Relaxed crystal structures

Fe11Co5 (P4/mmm), relaxed in r2SCAN:
{"group": "P4/mmm", "cell": {"a": 5.686, "c": 5.662}, "sites": [["Fe", "1a", 0, 0, 0], ["Fe", "1b", 0, 0, 0.5], ["Fe", "1c", 0.5, 0.5, 0], ["Fe", "8r", 0.2513, 0.2513, 0.2507], ["Co", "1d", 0.5, 0.5, 0.5], ["Co", "2e", 0, 0.5, 0.5], ["Co", "2f", 0, 0.5, 0]]}
